Relaxed structures from a DFT study of one Ne atom on free-standing monolayer h-BN with a four-atom hole (one N and its three neighbours) whose 6 rim atoms each carry one H

They can include metastable forms, forms that only their symmetry keeps from distorting, and reference structures, such as a clean host or a free molecule. Many lattices were held, and may come from another functional. Learned potentials proposed many of the starting structures, and made any amorphous part.

A sheet (33 B, 6 H, 35 N and 1 Ne atoms), relaxed in r2SCAN+rVV10:
75
Lattice="14.9898 0 0 -7.4949 12.9816 0 0 0 14" pbc="T T F"
H 1.276 1.394 4.258
N 1.265 2.325 4.645
H 13.713 1.282 4.678
N -1.251 2.261 4.925
B 0.005 2.956 4.913
B 2.521 2.92 5.028
N 3.752 2.164 5.201
N 0.013 4.356 5.249
B 5.006 2.882 5.345
B 12.507 2.886 5.326
N 2.518 4.344 5.271
B 1.266 5.064 5.323
B 3.767 0.722 5.37
B 6.265 0.717 5.42
N 6.26 2.162 5.422
N 5.013 4.326 5.431
B -1.236 5.055 5.414
B 3.764 5.051 5.431
H 7.954 11.272 5.422
N -2.477 12.978 5.399
B 7.512 2.879 5.516
N -2.483 4.327 5.455
N -1.235 6.49 5.532
N 1.264 6.495 5.48
B 0.014 7.211 5.529
N -1.229 10.813 5.532
B -2.474 11.535 5.504
B 0.017 11.535 5.538
N -4.927 12.943 5.547
N 0.019 12.977 5.489
B 8.762 0.714 5.567
N 11.284 2.143 5.577
N 8.766 2.157 5.562
B 10.023 2.871 5.576
N 7.511 4.322 5.574
N 10.013 4.317 5.589
B 6.26 5.043 5.573
B 8.761 5.041 5.633
B 11.261 5.041 5.584
N 3.761 6.486 5.574
B -2.483 7.205 5.611
B 2.512 7.208 5.573
N -2.48 8.645 5.616
N 0.013 8.65 5.574
B -3.728 9.362 5.645
B -1.235 9.371 5.574
B 1.26 9.37 5.619
N -6.174 10.782 5.599
N -3.711 10.8 5.575
N 1.26 10.812 5.619
B -4.954 11.518 5.574
H 1.712 0.462 5.723
N -3.731 6.482 5.66
N 6.258 6.483 5.716
N 8.756 6.485 5.727
B 5.006 7.201 5.716
B 10.01 7.202 5.729
N -4.979 8.643 5.749
N 2.506 8.645 5.667
B 2.502 11.53 5.737
N 2.509 12.974 5.697
B 11.251 0.713 5.828
B 7.505 7.21 5.802
B 3.746 9.359 5.824
B 8.756 9.363 5.777
N 4.995 8.634 5.876
N 7.499 8.656 5.946
N 3.732 10.798 5.901
B 6.23 9.344 6.117
B 4.941 11.505 6.238
N 4.914 12.94 6.231
H 13.243 0.47 6.478
N 6.118 10.729 6.501
H 6.93 11.185 6.887
Ne 0.296 3.712 9.742

A sheet (33 B, 6 H, 35 N and 1 Ne atoms), relaxed in r2SCAN+rVV10:
75
Lattice="14.9898 0 0 -7.4949 12.9816 0 0 0 14" pbc="T T F"
H 1.269 1.404 5.285
H 13.706 1.289 5.703
N 1.259 2.331 5.68
B -0.002 2.961 5.948
N -1.258 2.267 5.952
B 2.514 2.924 6.068
N 3.745 2.168 6.235
N 2.511 4.347 6.318
N 0.006 4.36 6.292
N 5.012 -0.001 6.431
B 3.76 0.725 6.397
B 5 2.886 6.384
B 12.499 2.89 6.357
B 1.259 5.067 6.372
H 7.947 11.275 6.448
B 6.259 0.72 6.456
N 6.253 2.165 6.458
N -2.49 4.33 6.492
N 5.006 4.329 6.475
B -1.244 5.058 6.456
B 3.757 5.054 6.48
N 1.257 6.497 6.532
B -2.481 11.537 6.538
N 0.012 12.98 6.528
B 8.755 0.717 6.603
N 11.276 2.147 6.606
N 8.759 2.16 6.595
B 7.505 2.882 6.553
B 10.016 2.874 6.609
N 7.504 4.325 6.613
N 10.006 4.32 6.625
B 6.254 5.047 6.617
B 11.253 5.045 6.622
N -1.242 6.493 6.576
N 3.754 6.489 6.626
B 0.007 7.214 6.578
B 2.505 7.21 6.627
N 0.006 8.653 6.623
B -1.242 9.374 6.618
N -6.181 10.785 6.627
N -3.717 10.803 6.606
N -1.236 10.816 6.573
B -4.961 11.52 6.598
B 0.01 11.538 6.579
N -4.934 12.944 6.563
H 1.705 0.463 6.734
B 8.754 5.045 6.671
N -3.738 6.485 6.7
B -2.49 7.208 6.653
N -2.488 8.648 6.657
N 2.499 8.648 6.72
B -3.735 9.365 6.681
B 1.253 9.373 6.669
N 1.253 10.814 6.663
N 2.502 12.977 6.733
N 6.251 6.486 6.762
N 8.749 6.488 6.766
B 4.999 7.204 6.765
B 7.498 7.213 6.844
B 10.002 7.205 6.767
N -4.987 8.646 6.785
B 8.749 9.367 6.812
B 2.495 11.533 6.779
B 11.244 0.716 6.857
N 4.988 8.637 6.924
B 3.739 9.362 6.872
N 3.724 10.801 6.945
N 7.493 8.66 6.985
B 6.223 9.349 7.159
B 4.935 11.509 7.273
N 4.908 12.944 7.256
H 13.239 0.475 7.496
N 6.113 10.735 7.537
H 6.926 11.195 7.916
Ne 0.31 0.986 8.715

A sheet (33 B, 6 H, 35 N and 1 Ne atoms), relaxed in r2SCAN+rVV10:
75
Lattice="14.9898 0 0 -7.4949 12.9816 0 0 0 14" pbc="T T F"
Ne 6.999 12.327 5.256
H 1.262 1.389 6.114
H 13.701 1.281 6.533
N 1.253 2.322 6.495
N -1.262 2.26 6.775
B -0.006 2.955 6.76
B 2.509 2.919 6.874
N 3.741 2.164 7.046
N 2.508 4.344 7.111
N 0.002 4.356 7.09
B 3.756 0.722 7.218
B 4.996 2.882 7.189
B 12.496 2.887 7.174
B 1.256 5.064 7.163
N -2.487 12.978 7.244
B 6.255 0.717 7.264
N 6.249 2.161 7.267
N -2.494 4.327 7.3
N 5.003 4.325 7.272
B -1.247 5.055 7.256
B 3.754 5.051 7.27
N 1.254 6.495 7.315
H 7.945 11.274 7.298
B -2.484 11.534 7.349
N 0.009 12.977 7.332
B 8.752 0.714 7.409
N 11.273 2.143 7.424
N 8.755 2.157 7.406
B 7.502 2.879 7.361
B 10.013 2.871 7.423
N 7.5 4.321 7.42
N 10.002 4.317 7.437
B 6.25 5.043 7.417
B 11.25 5.042 7.43
N -1.245 6.49 7.372
N 3.751 6.486 7.409
B 0.003 7.211 7.366
B 2.502 7.208 7.408
N 0.003 8.65 7.41
B -1.245 9.371 7.414
N -3.72 10.8 7.423
N -1.239 10.813 7.374
B -4.963 11.518 7.431
B 0.007 11.535 7.378
N -4.937 12.943 7.4
B 8.75 5.041 7.48
N -3.741 6.482 7.506
B -2.493 7.205 7.454
N -2.491 8.645 7.459
N 2.496 8.645 7.501
B -3.738 9.362 7.493
B 1.25 9.37 7.455
N -6.183 10.782 7.468
N 1.25 10.811 7.456
N 2.499 12.974 7.537
H 1.703 0.462 7.579
N 6.248 6.482 7.558
N 8.746 6.484 7.575
B 4.996 7.201 7.554
B 7.495 7.209 7.649
B 9.999 7.202 7.577
N -4.989 8.642 7.6
B 8.746 9.363 7.635
B 2.492 11.53 7.575
B 11.241 0.712 7.671
N 4.985 8.634 7.713
B 3.736 9.358 7.659
N 3.721 10.798 7.737
N 7.489 8.655 7.796
B 6.218 9.343 7.962
B 4.929 11.504 8.079
N 4.903 12.938 8.073
H 13.232 0.468 8.323
N 6.105 10.728 8.348
H 6.912 11.182 8.744
